Relaxed structures from a DFT study of Al(N(CH3)2)2Cp adsorbed on Al/Ni-terminated NiAl(110)

They can include metastable forms and reference structures, such as a clean host or a free molecule. Learned potentials proposed many of the starting structures, and made any amorphous part.

A slab (Al57C9H17N2Ni56), relaxed in rev-vdW-DF2 with the first 56 atoms held:
141
Lattice="14.112 0 0 -4.704 11.6418 0 0 0 25" pbc="T T F"
Ni 0 0 6
Ni 7.056 0 6
Al 4.704 0.832 6
Al 11.76 0.832 6
Ni 2.352 1.663 6
Ni 9.408 1.663 6
Al 0 2.495 6
Al 7.056 2.495 6
Ni 4.704 3.326 6
Ni 11.76 3.326 6
Al 2.352 4.158 6
Al 9.408 4.158 6
Ni 0 4.989 6
Ni 7.056 4.989 6
Al -2.352 5.821 6
Al 4.704 5.821 6
Ni 2.352 6.652 6
Ni 9.408 6.652 6
Al 0 7.484 6
Al 7.056 7.484 6
Ni -2.352 8.316 6
Ni 4.704 8.316 6
Al 2.352 9.147 6
Al 9.408 9.147 6
Ni 0 9.979 6
Ni 7.056 9.979 6
Al -2.352 10.81 6
Al 4.704 10.81 6
Ni 3.528 0 8.037
Ni 10.584 0 8.037
Al 1.176 0.832 8.037
Al 8.232 0.832 8.037
Ni 5.88 1.663 8.037
Ni 12.936 1.663 8.037
Al 3.528 2.495 8.037
Al 10.584 2.495 8.037
Ni 1.176 3.326 8.037
Ni 8.232 3.326 8.037
Al -1.176 4.158 8.037
Al 5.88 4.158 8.037
Ni 3.528 4.989 8.037
Ni 10.584 4.989 8.037
Al 1.176 5.821 8.037
Al 8.232 5.821 8.037
Ni -1.176 6.652 8.037
Ni 5.88 6.652 8.037
Al 3.528 7.484 8.037
Al 10.584 7.484 8.037
Ni 1.176 8.316 8.037
Ni 8.232 8.316 8.037
Al -1.176 9.147 8.037
Al 5.88 9.147 8.037
Ni -3.528 9.979 8.037
Ni 3.528 9.979 8.037
Al 1.176 10.81 8.037
Al 8.232 10.81 8.037
Ni 0.008 0 10.037
Al 11.775 0.841 10.043
Ni 2.357 1.662 10.046
Ni 4.704 3.326 10.039
Ni 11.766 3.333 10.034
Ni 0.001 4.988 10.044
Ni 7.056 4.991 10.033
Ni 2.343 6.649 10.039
Ni 9.408 6.654 10.042
Ni -2.359 8.317 10.044
Al 2.34 9.139 10.048
Ni -0.004 9.975 10.044
Ni 7.082 0.003 10.077
Al 4.708 0.83 10.066
Ni 9.395 1.647 10.067
Al 0.007 2.496 10.071
Al 7.059 2.494 10.069
Al 2.353 4.157 10.075
Al 9.41 4.157 10.068
Al -2.352 5.823 10.073
Al 4.7 5.823 10.065
Al -0.012 7.478 10.065
Al 7.054 7.486 10.068
Ni 4.714 8.339 10.074
Al 9.404 9.148 10.069
Ni 7.038 9.97 10.062
Al -2.351 10.811 10.072
Al 4.701 10.808 10.076
Ni 10.61 0.014 11.931
Ni 3.535 0.005 11.994
Ni 5.899 1.664 11.977
Ni 12.939 1.664 11.986
Ni 1.179 3.324 11.999
Ni 8.23 3.314 11.983
Ni 3.532 4.992 11.996
Ni 10.581 4.996 11.994
Ni -1.18 6.651 12
Ni 5.882 6.67 11.975
Ni 1.147 8.3 11.976
Ni 8.208 8.314 11.987
Ni -3.53 9.976 11.992
Ni 3.511 9.969 11.996
Al 10.595 2.506 12.147
Al 3.517 7.488 12.139
Al 1.179 0.83 12.199
Al 3.539 2.496 12.194
Al -1.176 4.157 12.199
Al 5.886 4.163 12.191
Al 1.174 5.816 12.203
Al 8.225 5.818 12.194
Al 10.571 7.487 12.197
Al -1.189 9.149 12.19
Al 1.177 10.807 12.153
Al 8.243 10.813 12.15
Al 8.258 0.824 12.523
Al 5.875 9.172 12.534
Al 3.811 10.198 14.375
N 8.365 0.531 14.544
N 5.627 9.355 14.559
H 10.424 1.072 14.702
H 4.865 7.359 14.737
H 6.85 11.095 14.721
H 6.237 0.446 14.79
H 0.597 9.126 14.89
H 6.961 2.057 15.032
H 6.591 7.535 15.093
C 7.106 0.976 15.203
C 9.469 1.263 15.208
H 9.278 2.35 15.165
C 5.607 8.02 15.21
H 7.645 9.581 15.203
C 6.691 10.136 15.231
H 2.996 8.158 15.473
C 1.247 9.443 15.705
C 2.688 9.177 15.757
H 7.151 0.777 16.283
H 9.551 0.966 16.268
H 5.378 8.104 16.284
H 6.433 10.33 16.287
C 0.874 10.108 16.846
C 3.114 9.684 17.073
H -0.128 10.468 17.079
H 4.118 9.601 17.489
C 2.03 10.267 17.688
H 2.041 10.772 18.654

A slab (Al57C9H17N2Ni56), relaxed in rev-vdW-DF2 with the first 56 atoms held:
141
Lattice="14.112 0 0 -4.704 11.6418 0 0 0 25" pbc="T T F"
Ni 0 0 6
Ni 7.056 0 6
Al 4.704 0.832 6
Al 11.76 0.832 6
Ni 2.352 1.663 6
Ni 9.408 1.663 6
Al 0 2.495 6
Al 7.056 2.495 6
Ni 4.704 3.326 6
Ni 11.76 3.326 6
Al 2.352 4.158 6
Al 9.408 4.158 6
Ni 0 4.989 6
Ni 7.056 4.989 6
Al -2.352 5.821 6
Al 4.704 5.821 6
Ni 2.352 6.652 6
Ni 9.408 6.652 6
Al 0 7.484 6
Al 7.056 7.484 6
Ni -2.352 8.316 6
Ni 4.704 8.316 6
Al 2.352 9.147 6
Al 9.408 9.147 6
Ni 0 9.979 6
Ni 7.056 9.979 6
Al -2.352 10.81 6
Al 4.704 10.81 6
Ni 3.528 0 8.037
Ni 10.584 0 8.037
Al 1.176 0.832 8.037
Al 8.232 0.832 8.037
Ni 5.88 1.663 8.037
Ni 12.936 1.663 8.037
Al 3.528 2.495 8.037
Al 10.584 2.495 8.037
Ni 1.176 3.326 8.037
Ni 8.232 3.326 8.037
Al -1.176 4.158 8.037
Al 5.88 4.158 8.037
Ni 3.528 4.989 8.037
Ni 10.584 4.989 8.037
Al 1.176 5.821 8.037
Al 8.232 5.821 8.037
Ni -1.176 6.652 8.037
Ni 5.88 6.652 8.037
Al 3.528 7.484 8.037
Al 10.584 7.484 8.037
Ni 1.176 8.316 8.037
Ni 8.232 8.316 8.037
Al -1.176 9.147 8.037
Al 5.88 9.147 8.037
Ni -3.528 9.979 8.037
Ni 3.528 9.979 8.037
Al 1.176 10.81 8.037
Al 8.232 10.81 8.037
Ni 0.015 0.006 10.027
Al 11.775 0.841 10.046
Ni 2.354 1.663 10.042
Ni 9.409 1.664 10.045
Ni 4.697 3.325 10.027
Ni 11.757 3.33 10.04
Ni -0.013 4.982 10.026
Ni 7.053 4.992 10.025
Ni 9.41 6.656 10.039
Al -0.014 7.475 10.046
Ni -2.356 8.318 10.043
Ni 0.001 9.981 10.043
Al 4.708 0.829 10.07
Al 0.001 2.496 10.066
Al 7.057 2.494 10.069
Al 2.34 4.156 10.053
Al 9.406 4.16 10.071
Al 4.697 5.823 10.065
Al 11.752 5.821 10.069
Ni 2.369 6.676 10.089
Al 7.054 7.488 10.067
Ni 4.699 8.323 10.142
Al 2.357 9.148 10.072
Al 9.413 9.156 10.053
Ni 7.029 9.969 10.086
Al -2.347 10.811 10.068
Al 4.704 10.807 10.071
Ni 2.364 11.63 10.072
Ni 10.608 0.045 11.943
Ni 1.125 8.311 11.941
Ni 3.538 -0.001 11.992
Ni 5.887 1.662 11.982
Ni 12.94 1.674 11.986
Ni 1.175 3.312 11.991
Ni 8.227 3.323 11.99
Ni 3.513 4.963 11.963
Ni 10.578 4.995 11.997
Ni -1.185 6.651 11.985
Ni 5.87 6.66 11.966
Ni 8.263 8.316 11.962
Ni -3.521 9.976 11.988
Ni 3.525 9.989 12.032
Al 1.146 5.789 12.129
Al 8.272 10.826 12.129
Al 1.182 0.828 12.195
Al 8.24 0.819 12.242
Al 3.532 2.491 12.185
Al 10.585 2.512 12.187
Al -1.18 4.16 12.196
Al 5.876 4.167 12.175
Al 8.218 5.823 12.181
Al 10.586 7.483 12.199
Al -1.189 9.15 12.189
Al 1.19 10.803 12.238
Al 3.483 7.436 12.43
Al 5.944 9.168 12.426
Al 3.887 9.487 14.345
H 1.253 8.276 14.408
H 5.959 11.533 14.419
N 3.281 7.599 14.482
N 5.867 9.398 14.479
H 6.469 7.368 14.75
H 4.959 6.311 14.773
H 1.447 6.553 14.803
H 7.5 10.732 14.804
H 5.004 0.681 14.982
H 7.235 2.208 14.983
C 1.881 7.558 14.959
C 6.407 10.686 14.963
C 6.005 0.339 15.241
C 7.192 1.151 15.241
H 3.401 5.613 15.212
C 3.996 6.542 15.237
C 6.602 8.346 15.221
H 7.683 8.567 15.19
C 8.252 0.382 15.668
C 1.634 10.714 15.667
H 9.261 0.744 15.84
H 0.931 9.903 15.836
C 3.085 10.647 15.884
H 1.833 7.78 16.041
H 6.22 10.803 16.047
H 4.147 6.831 16.292
H 6.285 8.301 16.278
H 3.47 10.083 16.75

A slab (Al57C9H17N2Ni56), relaxed in rev-vdW-DF2 with the first 56 atoms held:
141
Lattice="14.112 0 0 -4.704 11.6418 0 0 0 25" pbc="T T F"
Ni 0 0 6
Ni 7.056 0 6
Al 4.704 0.832 6
Al 11.76 0.832 6
Ni 2.352 1.663 6
Ni 9.408 1.663 6
Al 0 2.495 6
Al 7.056 2.495 6
Ni 4.704 3.326 6
Ni 11.76 3.326 6
Al 2.352 4.158 6
Al 9.408 4.158 6
Ni 0 4.989 6
Ni 7.056 4.989 6
Al -2.352 5.821 6
Al 4.704 5.821 6
Ni 2.352 6.652 6
Ni 9.408 6.652 6
Al 0 7.484 6
Al 7.056 7.484 6
Ni -2.352 8.316 6
Ni 4.704 8.316 6
Al 2.352 9.147 6
Al 9.408 9.147 6
Ni 0 9.979 6
Ni 7.056 9.979 6
Al -2.352 10.81 6
Al 4.704 10.81 6
Ni 3.528 0 8.037
Ni 10.584 0 8.037
Al 1.176 0.832 8.037
Al 8.232 0.832 8.037
Ni 5.88 1.663 8.037
Ni 12.936 1.663 8.037
Al 3.528 2.495 8.037
Al 10.584 2.495 8.037
Ni 1.176 3.326 8.037
Ni 8.232 3.326 8.037
Al -1.176 4.158 8.037
Al 5.88 4.158 8.037
Ni 3.528 4.989 8.037
Ni 10.584 4.989 8.037
Al 1.176 5.821 8.037
Al 8.232 5.821 8.037
Ni -1.176 6.652 8.037
Ni 5.88 6.652 8.037
Al 3.528 7.484 8.037
Al 10.584 7.484 8.037
Ni 1.176 8.316 8.037
Ni 8.232 8.316 8.037
Al -1.176 9.147 8.037
Al 5.88 9.147 8.037
Ni -3.528 9.979 8.037
Ni 3.528 9.979 8.037
Al 1.176 10.81 8.037
Al 8.232 10.81 8.037
Ni 7.057 0.006 10.039
Al 11.747 0.824 10.049
Ni 9.402 1.667 10.042
Ni 11.756 3.327 10.036
Ni 7.07 4.997 10.026
Al 4.719 5.83 10.046
Ni 2.355 6.658 10.035
Ni 9.412 6.654 10.047
Ni -2.356 8.309 10.036
Ni 4.701 8.323 10.038
Ni -0.003 9.981 10.03
Ni 7.043 9.973 10.026
Ni 0.019 0.023 10.09
Al 4.702 0.836 10.067
Ni 2.348 1.667 10.134
Al 0.004 2.493 10.072
Al 7.058 2.504 10.055
Ni 4.674 3.316 10.089
Al 2.351 4.152 10.076
Al 9.413 4.161 10.072
Ni 0.012 4.974 10.051
Al -2.348 5.819 10.073
Al 0 7.484 10.071
Al 7.058 7.487 10.065
Al 9.398 9.146 10.054
Al 2.348 9.151 10.075
Al -2.357 10.811 10.069
Al 4.696 10.812 10.069
Ni 12.887 1.664 11.946
Ni 3.548 5.042 11.94
Ni 3.518 0.019 11.971
Ni 10.573 0.002 11.986
Ni 5.9 1.669 11.966
Ni 1.165 3.331 12.041
Ni 8.236 3.325 11.988
Ni 10.59 4.994 12
Ni -1.173 6.659 11.995
Ni 5.882 6.667 11.983
Ni 1.167 8.316 11.998
Ni 8.232 8.305 11.991
Ni -3.545 9.954 11.964
Ni 3.522 9.99 11.996
Al 5.917 4.178 12.133
Al 8.201 10.783 12.133
Al 8.229 0.835 12.198
Al 10.57 2.5 12.188
Al -1.173 4.16 12.183
Al 1.177 5.816 12.181
Al 8.233 5.82 12.196
Al 3.528 7.508 12.185
Al 10.588 7.482 12.199
Al -1.181 9.161 12.186
Al 5.876 9.152 12.196
Al 1.161 10.817 12.185
Al 1.129 0.788 12.446
Al 3.583 2.529 12.45
Al 1.534 2.816 14.404
H 3.404 4.95 14.413
N 0.943 0.928 14.487
H 13.024 1.608 14.46
N 3.496 2.807 14.484
H 4.178 0.815 14.846
H 5.024 4.282 14.752
H -2.042 11.337 14.753
H 8.52 11.522 14.83
C 3.943 4.147 14.943
C 13.663 0.882 14.991
H 0.357 5.951 15.019
H 5.349 2.085 15.213
H -3.575 10.579 15.196
C -3.011 11.528 15.226
C 4.279 1.821 15.266
H -0.512 3.496 15.625
C 0.508 3.843 15.85
C 0.759 5.287 15.784
H 3.762 4.254 16.024
H 13.634 1.095 16.074
H 1.844 0.172 16.282
H 3.969 1.82 16.325
C 1.546 5.647 16.851
C 1.151 3.403 17.098
H 1.932 6.646 17.051
H 1.108 2.393 17.506
C 1.796 4.483 17.658
H 2.401 4.464 18.565

A slab (Al57C9H17N2Ni56), relaxed in rev-vdW-DF2 with the first 56 atoms held:
141
Lattice="14.112 0 0 -4.704 11.6418 0 0 0 25" pbc="T T F"
Ni 0 0 6
Ni 7.056 0 6
Al 4.704 0.832 6
Al 11.76 0.832 6
Ni 2.352 1.663 6
Ni 9.408 1.663 6
Al 0 2.495 6
Al 7.056 2.495 6
Ni 4.704 3.326 6
Ni 11.76 3.326 6
Al 2.352 4.158 6
Al 9.408 4.158 6
Ni 0 4.989 6
Ni 7.056 4.989 6
Al -2.352 5.821 6
Al 4.704 5.821 6
Ni 2.352 6.652 6
Ni 9.408 6.652 6
Al 0 7.484 6
Al 7.056 7.484 6
Ni -2.352 8.316 6
Ni 4.704 8.316 6
Al 2.352 9.147 6
Al 9.408 9.147 6
Ni 0 9.979 6
Ni 7.056 9.979 6
Al -2.352 10.81 6
Al 4.704 10.81 6
Ni 3.528 0 8.037
Ni 10.584 0 8.037
Al 1.176 0.832 8.037
Al 8.232 0.832 8.037
Ni 5.88 1.663 8.037
Ni 12.936 1.663 8.037
Al 3.528 2.495 8.037
Al 10.584 2.495 8.037
Ni 1.176 3.326 8.037
Ni 8.232 3.326 8.037
Al -1.176 4.158 8.037
Al 5.88 4.158 8.037
Ni 3.528 4.989 8.037
Ni 10.584 4.989 8.037
Al 1.176 5.821 8.037
Al 8.232 5.821 8.037
Ni -1.176 6.652 8.037
Ni 5.88 6.652 8.037
Al 3.528 7.484 8.037
Al 10.584 7.484 8.037
Ni 1.176 8.316 8.037
Ni 8.232 8.316 8.037
Al -1.176 9.147 8.037
Al 5.88 9.147 8.037
Ni -3.528 9.979 8.037
Ni 3.528 9.979 8.037
Al 1.176 10.81 8.037
Al 8.232 10.81 8.037
Ni 7.06 0.007 10.032
Ni 2.351 1.662 10.04
Ni 9.401 1.657 10.034
Ni 4.697 3.329 10.048
Al 9.39 4.147 10.038
Ni 7.045 4.989 10.034
Ni 2.353 6.652 10.047
Al 0.013 7.493 10.049
Ni 4.714 8.316 10.036
Ni 0.001 9.979 10.05
Ni 7.058 9.977 10.043
Ni -4.704 11.64 10.036
Al 4.703 0.835 10.072
Al 11.759 0.832 10.068
Al -0.004 2.497 10.071
Al 7.047 2.495 10.07
Ni 11.772 3.34 10.063
Al 2.345 4.159 10.068
Ni -0.024 4.99 10.084
Al -2.347 5.824 10.074
Al 4.702 5.821 10.071
Ni 9.428 6.662 10.064
Al 7.059 7.483 10.066
Ni -2.358 8.295 10.082
Al 9.412 9.145 10.071
Al 2.363 9.153 10.063
Al -2.351 10.807 10.067
Al 4.709 10.81 10.066
Ni 10.554 4.968 11.921
Ni 5.875 1.671 11.999
Ni 12.938 1.675 11.986
Ni 1.154 3.331 11.983
Ni 8.227 3.325 11.985
Ni 3.516 4.987 11.995
Ni -1.156 6.668 11.995
Ni 5.88 6.656 11.992
Ni 1.206 8.338 11.976
Ni 8.248 8.318 11.985
Ni -3.525 9.961 11.984
Ni 3.541 9.989 11.986
Ni -1.182 11.637 11.994
Ni 5.881 11.634 11.994
Al 10.571 2.48 12.142
Al 8.213 5.816 12.139
Al 1.17 0.828 12.194
Al 8.23 0.834 12.199
Al 3.514 2.494 12.194
Al 5.874 4.163 12.198
Al 1.171 5.831 12.179
Al 3.547 7.486 12.169
Al -1.168 9.14 12.184
Al 5.89 9.144 12.198
Al 1.185 10.832 12.161
Al 8.24 10.813 12.194
Al -1.21 4.164 12.513
Al 10.572 7.451 12.51
Al -1.478 6.453 14.333
N 10.777 7.217 14.548
N -1.34 4.449 14.554
H 9.624 5.423 14.635
H 10.712 3.894 14.664
H 0.789 4.362 14.722
H -2.791 9.276 14.714
H 1.394 10.127 14.997
H -0.055 2.857 15.123
H 8.763 6.887 15.146
H 2.93 7.912 15.112
H 11.852 2.632 15.168
C 11.655 3.718 15.195
C -0.105 3.956 15.212
C 9.738 6.37 15.176
C -3.422 8.536 15.222
H 9.651 8.906 15.169
C 1.04 9.125 15.234
C 1.858 7.948 15.299
C -0.247 8.79 15.592
C 1.075 6.89 15.702
H -1.059 9.498 15.718
C -0.316 7.342 15.834
H 1.443 5.895 15.925
H 9.982 6.158 16.233
H 11.537 4.02 16.252
H -0.093 4.224 16.283
H -3.128 8.463 16.284
H -0.898 6.988 16.702
